Relaxed structures from a DFT study of an O vacancy near the interface of amorphous HfO2 on amorphous InGaZn4O7

They can include metastable forms and reference structures, such as a clean host or a free molecule. Learned potentials proposed many of the starting structures, and made any amorphous part.

A reaction's end (Ga11H2Hf40In11O156Zn44, charge +2), relaxed in r2SCAN:
264
Lattice="11 0 0 0 11 0 0 0 26.5684" pbc="T T T"
O 4.404 8.601 0.122
O 10.959 7.117 0.545
O 2.97 6.455 0.64
In 1.499 2.508 0.861
O 6.776 8.966 0.923
O 9.724 9.494 0.869
Zn 7.346 7.108 1.116
Zn 0.157 10.787 1.057
O 6.184 5.546 1.311
Zn 2.872 8.357 1.429
O 1.885 9.966 1.403
Zn 5.902 1.793 1.452
O 1.298 4.471 1.48
O 5.181 10.974 1.535
In 7.993 10.507 1.589
O 10.871 1.565 2.026
Zn 4.428 5.993 1.966
Zn 3.331 0.041 2.154
Zn 10.172 7.915 2.178
O 7.803 1.437 2.308
O 2.636 1.841 2.487
Zn 5.545 9.13 2.517
O 5.4 3.244 2.597
O 8.91 4.116 2.663
Zn 6.936 4.358 2.687
Ga 9.307 2.352 2.769
O 8.43 7.245 2.785
O 4.236 7.792 2.854
Zn 1.466 5.158 3.234
O 3.448 5.41 3.609
O 7.052 9.946 3.587
Zn 0.988 1.821 3.726
O 0.113 6.496 3.653
In 3.734 3.204 3.75
O 10.262 9.16 3.912
O 3.988 10.555 4.011
In 9.059 5.688 4.114
Zn 5.784 0.228 4.376
Zn 8.208 8.655 4.434
O 9.957 1.861 4.513
O 1.718 3.507 4.451
O 7.106 4.857 4.619
Ga 3.626 7.044 4.573
O 2.191 8.336 4.572
Zn 10.131 10.925 4.713
Ga 0.405 7.941 4.771
O 5.023 2.044 5.045
O 1.272 0.281 5.102
Ga 2.736 10.012 5.174
Zn 6.366 3.344 5.457
O 8.28 7.175 5.673
O 5.05 7.364 5.688
Zn 1.051 4.655 5.932
O 10.057 4.931 5.862
Zn 9.562 3.041 6.099
Zn 6.53 6.128 6.062
O 8.902 10.385 6.116
O 2.366 6.062 6.283
O 6 10.828 6.382
O 0.095 7.922 6.582
Ga 1.185 1.321 6.656
O 7.768 2.392 6.743
Zn 5.375 8.968 6.701
Zn 4.674 1.287 6.782
Ga 7.68 0.475 6.937
O 5.379 4.496 6.885
O 3.28 9.469 6.896
O 0.45 2.958 6.951
In 9.488 6.536 7.309
O 2.855 1.117 7.428
Zn 10.179 9.534 7.359
Zn 3.72 5.273 7.452
Zn 1.99 7.628 7.555
O 0.142 0.233 7.735
O 7.686 5.46 7.982
O 6.368 8.303 8.295
In 6.627 3.599 8.389
O 5.241 1.998 8.528
Ga 2.654 10.43 8.476
Zn 0.652 3.865 8.731
O 10.722 5.569 8.737
O 7.682 0.225 8.754
O 3.535 6.858 8.819
O 9.414 8.366 8.774
O 2.616 4.125 8.901
O 1.501 9.023 8.909
Zn 3.309 2.327 9.197
Zn 4.639 8.351 9.364
Ga 0.227 0.9 9.454
In 6.745 6.435 9.543
Zn 5.764 0.498 9.62
O 4.2 10.234 9.602
O 10.665 2.574 9.833
In 7.714 9.312 9.789
O 2.025 0.739 9.851
O 5.396 4.865 10.065
In 10.939 8.932 10.322
Zn 8.318 1.276 10.448
O 7.393 3.026 10.408
In 3.338 5.491 10.433
O 10.066 10.888 10.422
Ga 10.275 5.915 10.455
O 6.091 8.003 10.784
O 8.416 6.092 10.884
O 4.028 2.066 11.052
O 6.923 10.965 11.131
O 0.49 7.1 11.164
Zn 5.564 3.255 11.3
Zn 8.476 4.191 11.525
O 8.949 8.839 11.516
In 3.297 10.985 11.531
O 10.433 4.53 11.704
Zn 10.793 2.601 11.781
O 3.702 6.941 12.021
O 1.531 9.833 11.99
O 2.331 4.601 12.084
Zn 2.077 8.001 12.178
Zn 9.379 10.567 12.302
O 9.136 1.537 12.432
Zn 2.741 2.661 12.437
Ga 5.17 7.985 12.422
Zn 8.335 7.354 12.537
O 4.673 9.732 12.584
O 1.016 1.822 13.02
Zn 0.678 5.492 12.953
Zn 6.331 10.807 12.969
O 5.098 3.971 13.117
Zn 6.512 5.169 13.409
O 6.499 7.073 13.361
O 3.777 0.932 13.492
O 8.147 4.118 13.49
Zn 3.446 5.068 13.677
Zn 0.976 10.841 13.743
O 6.569 1.639 13.814
O 1.394 7.181 13.788
Ga 8.279 2.287 13.896
O 9.409 6.586 13.977
O 10.1 9.899 13.988
O 7.033 9.534 14.301
O 2.914 3.175 14.444
Zn 10.688 7.992 14.366
O 0.125 4.489 14.583
Zn 4.023 10.273 14.622
Hf 4.805 2.285 14.686
O 4.433 8.245 14.809
Hf 1.015 2.71 15.006
O 2.121 9.772 14.976
Hf 9.291 4.994 15.233
O 9.466 2.591 15.334
H 6.183 5.011 15.471
O 6.977 5.646 15.47
O 3.124 5.78 15.459
Hf 2.519 7.723 15.479
Hf 6.363 7.814 15.502
Hf 8.645 10.035 15.453
O 0.734 0.857 15.625
O 5.145 3.863 16.048
O 4.816 0.79 16.06
O 8.337 8.168 16.132
O 0.577 7.899 16.189
O 7.719 0.623 16.3
H 8.035 3.942 16.501
O 1.793 3.312 16.802
O 10.125 9.88 16.767
Hf 1.196 10.276 16.907
O 9.619 5.901 16.992
O 5.888 9.196 16.957
Hf 3.347 4.636 17.136
O 5.439 6.659 17.084
O 2.844 8.805 17.245
Hf 8.783 2.112 17.334
Hf 10.08 7.854 17.535
Hf 5.909 0.143 17.628
Hf 6.575 4.822 17.617
O 1.954 0.686 18.054
O 10.236 3.506 18.069
Hf 4.464 8.03 18.204
O 10.229 1.014 18.258
O 2.952 6.249 18.282
O 7.314 3.015 18.386
Hf 0.938 2.297 18.507
O 4.871 4.328 18.535
O 0.342 9.29 18.73
O 7.63 0.469 18.814
O 7.689 5.924 18.856
O 8.715 8.673 18.894
O 4.785 9.98 18.927
O 0.129 6.624 19.089
O 5.161 1.554 19.205
O 2.34 3.821 19.18
Hf 9.581 5.099 19.219
Hf 9.407 10.575 19.552
O 5.616 7.489 19.831
Hf 4.194 3.263 20.137
Hf 1.813 5.677 20.062
Hf 7.674 7.702 20.32
Hf 7.242 2.038 20.373
O 0.682 2.022 20.509
O 8.669 3.679 20.455
Hf 1.169 8.918 20.478
Hf 4.414 0.032 20.555
O 2.74 7.579 20.58
O 2.445 10.426 20.571
O 10.98 4.663 20.735
O 9.026 1.154 20.793
O 9.014 6.434 20.974
O 5.918 3.476 21.107
O 10.902 10.428 21.066
O 3.404 1.717 21.226
O 3.528 4.991 21.192
O 8.393 9.544 21.248
O 6.234 0.518 21.388
Hf 10.068 2.753 21.579
Hf 4.7 7.408 21.68
Hf 1.623 0.801 21.899
O 4.719 9.487 21.872
O 10.993 8.013 22.034
O 6.717 8.028 22.169
O 1.398 5.944 22.309
Hf 10.209 5.915 22.517
O 5.763 5.909 22.596
O 7.808 2.523 22.654
Hf 6.593 10.062 22.745
Hf 9.906 9.889 22.849
O 1.699 3.192 22.915
O 10.846 1.174 22.959
Hf 6.543 4.096 22.999
O 1.664 9.731 22.98
Hf 2.9 4.646 23.14
O 10.29 3.957 23.213
O 3.574 7.314 23.356
O 8.267 5.491 23.467
Hf 1.544 7.713 23.473
O 4.608 3.503 23.627
O 8.297 10.899 23.55
O 2.393 0.99 23.819
O 8.859 8.273 23.764
Hf 7.12 7.1 24.102
O 5.731 0.6 24.206
Hf 0.52 2.47 24.528
O 10.95 6.731 24.466
O 6.065 8.905 24.508
Hf 7.751 1.51 24.662
O 10.805 9.682 24.729
O 2.436 5.691 24.831
Hf 4.079 1.898 24.87
Zn 9.133 4.152 24.924
O 7.186 3.574 24.979
Hf 1.865 10.43 25.035
O 9.54 2.098 25.118
O 5.61 6.101 25.224
O 2.154 8.41 25.289
Hf 3.919 7.148 25.464
O 2.398 2.942 25.577
Hf 9.858 8.117 25.65
O 10.975 4.12 25.742
O 3.684 0.043 25.787
O 8.19 7.033 25.911
O 0.826 0.894 26.054
Hf 5.565 10.178 26.084
O 7.293 0.376 26.307
Zn 5.92 4.403 26.277
O 5.125 2.603 26.391
Hf 1.102 5.639 26.418

A reaction's end (Ga11H2Hf40In11O156Zn44, charge +2), relaxed in r2SCAN:
264
Lattice="11 0 0 0 11 0 0 0 26.5684" pbc="T T T"
O 4.382 8.583 0.123
O 10.95 7.1 0.535
O 2.958 6.434 0.633
In 1.516 2.472 0.867
O 6.763 8.947 0.926
O 9.72 9.478 0.86
Zn 7.346 7.092 1.123
Zn 0.165 10.762 1.054
O 6.18 5.535 1.326
Zn 2.863 8.336 1.442
Zn 5.898 1.773 1.47
O 1.282 4.441 1.47
O 1.866 9.936 1.48
O 5.173 10.955 1.547
In 7.991 10.484 1.59
O 10.878 1.546 2.019
Zn 4.419 5.978 1.967
Zn 3.326 0.013 2.187
Zn 10.177 7.9 2.177
O 7.808 1.417 2.304
O 2.642 1.821 2.503
Zn 5.546 9.108 2.533
O 5.397 3.23 2.605
O 8.908 4.097 2.667
Zn 6.934 4.341 2.7
Ga 9.312 2.333 2.765
O 8.433 7.229 2.785
O 4.234 7.771 2.861
Zn 1.461 5.132 3.228
O 3.442 5.392 3.611
O 0.116 6.478 3.649
O 7.056 9.927 3.59
Zn 0.987 1.803 3.735
In 3.738 3.188 3.77
O 10.265 9.139 3.912
O 3.995 10.528 4.034
In 9.059 5.672 4.117
Zn 5.79 0.202 4.394
Zn 8.217 8.643 4.444
O 9.963 1.841 4.508
O 1.717 3.492 4.455
O 7.108 4.836 4.63
Ga 3.629 7.023 4.584
O 2.195 8.313 4.585
Zn 10.142 10.904 4.715
Ga 0.407 7.92 4.775
O 1.272 0.26 5.116
O 5.03 2.02 5.054
Ga 2.737 9.989 5.193
Zn 6.375 3.32 5.473
O 8.284 7.158 5.675
O 5.056 7.34 5.701
Zn 1.051 4.639 5.941
O 10.058 4.912 5.86
Zn 9.564 3.022 6.101
Zn 6.535 6.1 6.079
O 8.913 10.365 6.118
O 2.367 6.045 6.299
O 6.007 10.8 6.395
O 0.097 7.905 6.586
Ga 1.185 1.297 6.674
O 7.772 2.371 6.746
Zn 5.37 8.941 6.727
Zn 4.677 1.262 6.79
Ga 7.69 0.454 6.941
O 5.368 4.46 6.893
O 3.283 9.44 6.912
O 0.451 2.937 6.956
In 9.486 6.518 7.311
O 2.859 1.087 7.432
Zn 10.19 9.52 7.372
Zn 3.716 5.247 7.464
Zn 1.996 7.614 7.569
O 0.144 0.218 7.762
O 7.665 5.451 7.967
O 6.361 8.292 8.333
In 6.611 3.581 8.411
O 5.242 1.965 8.539
Ga 2.663 10.411 8.492
Zn 0.652 3.834 8.743
O 10.724 5.541 8.724
O 7.705 0.204 8.755
O 3.548 6.842 8.846
O 9.426 8.352 8.784
O 2.618 4.097 8.903
O 1.505 9.008 8.925
Zn 3.329 2.309 9.219
Zn 4.642 8.337 9.421
Ga 0.245 0.882 9.485
In 6.722 6.416 9.541
Zn 5.796 0.472 9.62
O 4.216 10.223 9.611
In 7.728 9.285 9.806
O 2.046 0.732 9.865
O 10.672 2.551 9.86
O 5.397 4.826 10.066
In 10.939 8.916 10.347
Zn 8.338 1.279 10.441
O 7.392 3.01 10.414
In 3.345 5.455 10.439
Ga 10.274 5.895 10.439
O 10.076 10.879 10.456
O 8.42 6.112 10.838
O 6.104 7.959 10.838
O 4.039 2.069 11.089
O 6.965 10.934 11.129
O 0.508 7.067 11.15
Zn 5.588 3.264 11.38
Zn 8.405 4.249 11.532
O 8.951 8.813 11.54
In 3.332 10.98 11.543
O 10.394 4.524 11.701
Zn 10.753 2.607 11.821
O 1.566 9.807 11.96
O 2.297 4.591 12.07
O 3.719 6.881 12.062
Zn 2.119 7.98 12.129
Zn 9.315 10.565 12.305
Zn 2.705 2.656 12.418
O 9.126 1.54 12.489
Zn 8.262 7.303 12.516
Ga 5.177 7.938 12.482
O 4.689 9.703 12.568
Zn 0.65 5.527 12.923
O 0.991 1.778 13.048
Zn 6.327 10.772 12.959
O 5.066 3.963 13.176
O 8.073 4.177 13.448
O 3.741 0.899 13.536
O 6.471 6.995 13.453
O 6.498 1.623 13.682
Zn 3.412 5.099 13.667
Zn 0.986 10.838 13.665
O 1.422 7.227 13.761
Ga 8.182 2.354 13.858
O 9.496 6.615 13.883
Zn 6.373 5.071 13.95
O 10.15 9.921 13.963
Zn 10.733 8.033 14.326
O 7.077 9.496 14.279
O 2.894 3.165 14.393
O 0.114 4.446 14.521
Hf 4.769 2.3 14.693
Zn 4.008 10.28 14.665
O 4.424 8.303 14.819
Hf 1.04 2.742 15.01
O 2.037 9.878 15.023
Hf 9.286 5.09 15.17
O 9.139 2.831 15.428
O 3.031 5.821 15.449
Hf 8.704 9.982 15.424
Hf 2.506 7.767 15.469
Hf 6.424 7.799 15.488
O 7.229 5.618 15.64
O 0.516 1.012 15.806
H 6.773 2.147 15.769
H 6.504 2.794 16.036
O 4.837 0.752 16.064
O 4.923 3.9 16.082
O 8.382 8.127 16.122
O 0.563 7.847 16.18
O 7.804 0.53 16.297
O 1.845 3.332 16.787
O 10.134 9.844 16.788
Hf 1.165 10.339 16.949
O 9.655 5.818 16.995
O 5.342 6.741 16.979
O 5.963 9.214 16.959
Hf 3.318 4.695 17.135
O 2.841 8.862 17.233
Hf 8.938 2.017 17.354
Hf 6.499 5.045 17.524
Hf 5.981 0.156 17.581
Hf 10.102 7.818 17.558
O 7.661 3.45 17.869
O 2.087 0.693 18.038
O 10.353 3.427 18.048
Hf 4.457 8.11 18.175
O 2.942 6.326 18.327
O 10.376 0.923 18.359
Hf 1.041 2.292 18.488
O 4.887 4.433 18.549
O 0.388 9.246 18.748
O 7.731 0.726 18.769
O 7.687 6.077 18.794
O 8.72 8.725 18.895
O 4.831 10.05 18.898
Hf 9.504 5.02 19.121
O 0.083 6.572 19.061
O 5.306 1.63 19.236
O 2.361 3.852 19.171
Hf 9.437 10.578 19.597
O 5.582 7.515 19.807
Hf 1.782 5.695 20.035
Hf 4.242 3.332 20.115
O 8.656 3.564 20.339
Hf 7.664 7.696 20.289
Hf 4.439 0.062 20.545
O 0.729 2.037 20.504
Hf 7.23 2.007 20.51
Hf 1.192 8.949 20.521
O 2.7 7.576 20.643
O 2.476 10.457 20.575
O 10.919 4.644 20.695
O 9.027 1.106 20.896
O 8.96 6.378 20.943
O 5.948 3.542 21.108
O 10.91 10.443 21.072
O 3.437 1.757 21.18
O 3.519 5.007 21.199
O 8.381 9.533 21.266
O 6.242 0.49 21.434
Hf 10.113 2.743 21.534
Hf 4.676 7.396 21.671
O 4.725 9.488 21.844
Hf 1.659 0.837 21.898
O 10.96 8.004 22.021
O 6.704 7.994 22.157
O 1.357 5.91 22.294
Hf 10.182 5.894 22.467
O 5.719 5.909 22.618
O 7.721 2.51 22.655
Hf 6.598 10.001 22.766
O 1.676 3.154 22.908
O 1.65 9.706 22.946
Hf 9.89 9.907 22.851
O 10.868 1.169 22.959
Hf 6.498 4.112 23.038
Hf 2.869 4.626 23.127
O 10.249 3.935 23.173
O 3.553 7.31 23.352
O 8.241 5.486 23.461
Hf 1.515 7.686 23.458
O 4.576 3.49 23.635
O 8.278 10.909 23.554
O 2.461 0.953 23.788
O 8.807 8.309 23.782
Hf 7.103 7.089 24.114
O 5.707 0.585 24.235
O 10.914 6.728 24.443
Hf 0.483 2.463 24.539
O 6.029 8.885 24.51
Hf 7.715 1.499 24.677
O 10.799 9.671 24.714
O 2.408 5.681 24.815
Hf 4.074 1.879 24.887
Zn 9.11 4.159 24.906
O 7.174 3.57 24.997
Hf 1.86 10.415 24.992
O 9.515 2.088 25.108
O 5.593 6.082 25.232
O 2.137 8.403 25.272
Hf 3.9 7.136 25.456
O 2.371 2.923 25.572
Hf 9.845 8.107 25.641
O 10.943 4.126 25.711
O 3.654 0.031 25.819
O 8.181 7.011 25.911
O 0.82 0.868 26.031
Hf 5.539 10.166 26.103
O 7.28 0.356 26.315
Zn 5.911 4.391 26.304
O 5.118 2.592 26.409
Hf 1.087 5.619 26.418

A reaction's end (Ga11H2Hf40In11O156Zn44, charge +2), relaxed in r2SCAN:
264
Lattice="11 0 0 0 11 0 0 0 26.5684" pbc="T T T"
O 4.369 8.605 0.135
O 10.91 7.128 0.568
O 2.921 6.482 0.659
In 1.54 2.5 0.834
O 6.755 8.975 0.917
O 9.709 9.516 0.868
Zn 0.175 10.786 1.043
Zn 7.326 7.116 1.125
O 6.168 5.551 1.307
Zn 5.896 1.788 1.435
O 1.321 4.456 1.474
Zn 2.843 8.368 1.469
O 5.162 10.973 1.544
O 1.837 9.952 1.576
In 7.979 10.516 1.585
O 10.9 1.577 1.991
Zn 4.419 6.014 1.957
Zn 3.325 0.032 2.195
Zn 10.168 7.956 2.196
O 7.819 1.446 2.297
O 2.661 1.85 2.469
Zn 5.539 9.136 2.534
O 5.439 3.234 2.599
O 8.938 4.126 2.627
Ga 9.333 2.359 2.731
Zn 6.963 4.362 2.662
O 8.428 7.249 2.78
O 4.238 7.792 2.865
Zn 1.487 5.151 3.227
O 3.468 5.401 3.595
O 0.134 6.49 3.648
O 7.065 9.946 3.581
Zn 1.006 1.819 3.706
In 3.764 3.203 3.737
O 10.267 9.151 3.921
O 4.018 10.55 4.036
In 9.088 5.686 4.096
Zn 5.814 0.234 4.378
O 1.746 3.497 4.439
Zn 8.215 8.65 4.431
O 9.982 1.864 4.476
O 7.147 4.852 4.593
Ga 3.628 7.029 4.585
O 2.204 8.336 4.571
Zn 10.15 10.931 4.694
Ga 0.422 7.935 4.768
O 5.051 2.038 5.033
O 1.289 0.279 5.091
Ga 2.749 10.007 5.179
Zn 6.407 3.332 5.425
O 8.309 7.17 5.666
O 5.072 7.357 5.683
Zn 1.075 4.642 5.91
O 10.088 4.929 5.854
Zn 6.566 6.124 6.033
Zn 9.589 3.033 6.073
O 8.93 10.406 6.11
O 2.398 6.067 6.217
O 6.031 10.813 6.381
O 0.126 7.918 6.584
Ga 1.214 1.304 6.655
O 7.799 2.392 6.717
Zn 5.404 8.957 6.697
Zn 4.694 1.269 6.761
O 5.441 4.501 6.838
Ga 7.701 0.482 6.945
O 0.464 2.938 6.926
O 3.288 9.442 6.901
Zn 3.767 5.256 7.345
In 9.522 6.523 7.305
Zn 10.188 9.535 7.338
O 2.885 1.085 7.421
Zn 2.042 7.647 7.512
O 0.21 0.196 7.75
O 7.735 5.455 7.981
O 6.397 8.298 8.306
In 6.666 3.598 8.365
O 5.283 2 8.476
Ga 2.675 10.412 8.49
Zn 0.695 3.854 8.698
O 3.586 6.85 8.728
O 9.409 8.349 8.739
O 7.73 0.243 8.759
O 2.669 4.087 8.761
O 10.756 5.561 8.763
O 1.555 8.979 8.941
Zn 3.36 2.313 9.193
Zn 4.662 8.335 9.349
Ga 0.284 0.882 9.469
In 6.792 6.428 9.541
O 4.233 10.207 9.609
Zn 5.745 0.571 9.675
O 10.758 2.571 9.833
In 7.71 9.331 9.779
O 2.084 0.731 9.865
O 5.437 4.848 10.003
In 3.386 5.454 10.278
In 10.918 8.87 10.252
O 7.439 3.032 10.371
O 10.131 10.826 10.39
Zn 8.324 1.266 10.452
Ga 10.273 5.883 10.473
O 6.092 7.965 10.801
O 8.418 6.076 10.917
O 4.181 1.996 11.006
O 6.908 10.942 11.114
O 0.431 7.107 11.225
Zn 5.633 3.309 11.309
O 8.903 8.823 11.506
In 3.369 10.939 11.535
Zn 8.433 4.186 11.565
Zn 10.88 2.617 11.773
O 2.442 4.433 11.837
O 10.397 4.519 11.754
O 3.652 6.951 11.933
O 1.61 9.844 12.045
Zn 1.999 7.996 12.217
O 9.203 1.519 12.316
Zn 9.491 10.526 12.263
Zn 2.873 2.631 12.439
Ga 5.161 7.936 12.411
Zn 8.205 7.36 12.558
O 4.702 9.688 12.696
O 1.102 1.885 13.029
Zn 6.436 10.674 12.968
O 5.509 3.806 13.182
Zn 0.188 5.61 13.161
Zn 2.985 5.47 13.296
O 3.743 0.974 13.464
H 7.115 3.939 13.514
O 6.378 7.045 13.483
O 8.126 3.95 13.562
O 1.509 6.959 13.825
Zn 1.105 10.854 13.789
O 6.678 1.447 13.867
Ga 8.407 2.086 13.892
O 9.557 6.694 13.882
O 10.248 9.957 13.939
O 7.295 9.518 14.286
Zn 5.594 5.342 14.362
Zn 10.853 8.141 14.437
Hf 4.91 2.225 14.596
O 3.002 3.285 14.599
O 10.828 4.274 14.666
Zn 4.005 10.255 14.71
Hf 1.101 2.707 15
O 3.691 5.827 14.994
O 2.112 9.624 15.03
O 4.526 8.366 15.124
O 9.486 1.669 15.311
Hf 9.194 5.311 15.353
O 7.213 5.762 15.547
Hf 6.574 7.895 15.54
Hf 8.828 10.232 15.462
O 1.092 0.876 15.633
Hf 2.631 7.625 15.666
O 4.784 0.765 16.029
O 5.284 3.808 15.95
O 8.542 8.285 16.146
H 8.278 3.742 16.226
O 0.615 7.641 16.183
O 7.603 0.507 16.452
Hf 3.419 4.588 16.682
O 10.376 9.88 16.666
O 1.735 3.445 16.835
Hf 1.369 10.381 17.024
O 5.66 6.742 17.087
O 6.05 9.256 17.053
O 9.582 5.956 17.157
Hf 8.769 2.049 17.318
O 2.883 8.997 17.344
O 3.03 6.451 17.352
Hf 6.536 4.875 17.461
Hf 5.902 0.222 17.633
Hf 10.193 7.938 17.578
O 10.147 3.513 18.119
Hf 4.595 8.159 18.067
O 1.983 0.863 18.18
O 10.219 0.99 18.274
O 7.275 3.079 18.253
O 4.693 4.42 18.327
Hf 0.88 2.437 18.571
O 0.413 9.305 18.761
O 7.601 0.561 18.877
O 7.593 5.915 18.88
O 8.747 8.72 18.92
O 4.797 10.059 18.95
O 5.15 1.655 19.199
Hf 9.461 5.14 19.248
O 0.126 6.61 19.173
O 2.153 3.958 19.341
Hf 9.347 10.639 19.624
O 5.514 7.526 19.798
Hf 4.119 3.396 20.036
Hf 7.15 2.099 20.324
Hf 1.564 5.63 20.344
Hf 7.593 7.733 20.271
O 8.556 3.686 20.441
Hf 4.354 0.126 20.541
O 0.505 2.103 20.549
O 2.63 7.5 20.586
Hf 1.163 8.95 20.551
O 2.399 10.489 20.63
O 8.917 1.177 20.865
O 10.777 4.714 20.887
O 8.897 6.48 20.995
O 3.299 1.847 21.091
O 5.832 3.55 21.071
O 10.826 10.441 21.096
O 3.462 5.011 21.282
O 8.28 9.581 21.265
O 6.147 0.603 21.417
Hf 9.893 2.787 21.669
Hf 4.614 7.413 21.663
O 4.669 9.515 21.823
Hf 1.552 0.931 21.87
O 10.948 7.957 22.039
O 6.641 8.028 22.142
O 1.308 5.869 22.427
O 5.683 5.933 22.624
Hf 10.037 5.981 22.611
O 7.774 2.574 22.676
Hf 6.535 10.072 22.689
O 1.608 3.123 22.9
Hf 9.854 9.874 22.872
O 10.798 1.174 23.02
Hf 6.459 4.114 22.989
O 1.553 9.668 22.952
Hf 2.835 4.563 23.207
O 10.197 3.98 23.313
O 3.518 7.366 23.368
O 8.16 5.492 23.475
Hf 1.483 7.677 23.51
O 4.563 3.478 23.632
O 8.24 10.879 23.575
O 2.509 0.909 23.701
O 8.848 8.195 23.722
Hf 7.028 7.122 24.092
O 5.683 0.623 24.224
O 10.896 6.724 24.531
O 6.035 8.938 24.492
Hf 0.4 2.509 24.565
Hf 7.686 1.503 24.67
O 10.737 9.681 24.74
Hf 4.055 1.856 24.866
O 2.388 5.701 24.854
Hf 1.825 10.44 24.936
O 7.112 3.576 24.993
Zn 9.035 4.153 25.009
O 9.461 2.092 25.187
O 5.545 6.115 25.236
O 2.101 8.442 25.302
O 2.331 2.952 25.488
Hf 3.86 7.164 25.477
Hf 9.803 8.118 25.677
O 3.618 0.028 25.808
O 10.893 4.133 25.811
O 8.128 7.046 25.898
O 0.821 0.889 26.01
Hf 5.518 10.177 26.099
O 7.231 0.4 26.326
Zn 5.854 4.404 26.29
O 5.035 2.614 26.415
Hf 1.051 5.65 26.446
